Relaxed structures: In0.4375Ga0.5625As/In0.4375Al0.4375Ga0.125As on InP(001)

Each layer is strained to the substrate's lattice, and an alloy is one quasirandom cell.

A superlattice of the two layers (Al11As48Ga16In21), relaxed in r2SCAN:
96
Lattice="8.3226 0 0 0 8.3226 0 0 0 34.7833" pbc="T T T"
Ga 4.158 4.193 0.78
In 8.311 4.199 0.76
Ga 4.159 8.283 0.805
In 8.313 8.281 0.763
As 2.175 4.249 2.206
As 6.134 4.179 2.244
As 2.161 8.233 2.236
As 6.152 8.308 2.274
Ga 6.183 2.1 3.628
Ga 2.131 6.225 3.646
Ga 6.191 6.227 3.639
In 2.121 2.095 3.689
As 8.317 6.16 4.938
As 8.194 2.175 5.046
As 4.167 6.241 5.07
As 4.278 2.078 5.176
Ga 8.273 4.205 6.445
Ga 4.193 4.194 6.473
Ga 4.204 8.286 6.482
In 8.281 8.293 6.473
As 2.081 4.163 7.764
As 2.188 0.005 7.856
As 6.224 4.269 7.888
As 6.134 8.222 7.98
In 2.147 2.109 9.396
In 6.188 2.107 9.403
In 2.137 6.22 9.391
Ga 6.186 6.224 9.394
As 8.215 6.237 10.753
As 0.007 2.084 10.872
As 4.273 6.224 10.954
As 4.168 2.091 11.073
Ga 4.205 4.193 12.387
In 8.278 4.2 12.38
Ga 4.206 8.284 12.383
In 8.281 8.283 12.366
As 2.187 4.277 13.765
As 2.176 8.206 13.77
As 6.149 0.006 13.91
As 6.133 4.154 13.906
In 2.135 2.084 15.2
Ga 2.142 6.236 15.232
Ga 6.176 2.085 15.299
Ga 6.185 6.236 15.254
As 0.008 6.161 16.521
As 8.253 2.16 16.626
As 4.157 6.254 16.696
As 4.217 2.064 16.801
Al 0.002 4.193 18.002
Al 4.159 4.189 18.065
In 0.007 8.287 18.067
Al 4.159 8.29 18.128
As 6.258 4.191 19.349
As 2.066 4.254 19.398
As 6.159 8.309 19.53
As 2.166 8.23 19.578
In 2.091 2.14 20.981
In 6.236 2.149 20.989
Al 2.09 6.181 20.951
In 6.235 6.185 21.033
As 0.128 6.142 22.442
As 4.031 6.12 22.458
As 0.005 2.179 22.554
As 4.161 2.184 22.57
Ga 0.046 4.194 23.957
Al 4.132 4.187 23.959
In 0.043 8.289 23.963
In 4.121 8.283 23.964
As 6.239 4.277 25.272
As 2.098 4.169 25.389
As 6.246 8.218 25.476
As 2.078 0.004 25.592
Ga 2.089 2.141 26.845
In 6.23 2.144 26.833
Al 2.09 6.194 26.839
Al 6.236 6.187 26.826
As 0.003 6.113 28.164
As 4.161 6.211 28.213
As 4.052 2.1 28.328
As 0.108 2.194 28.28
Al 4.124 8.285 29.607
Al 0.044 4.192 29.696
Al 4.13 4.189 29.651
In 0.045 8.282 29.658
As 6.225 4.148 30.949
As 6.121 0.01 31.004
As 2.114 4.277 31.092
As 2.216 8.207 31.147
In 6.18 6.228 32.537
In 2.145 2.092 32.58
In 6.17 2.094 32.577
Al 2.145 6.23 32.606
As 0.077 6.244 33.92
As 8.317 2.076 34.041
As 4.094 6.234 34.145
As 4.157 2.079 34.264
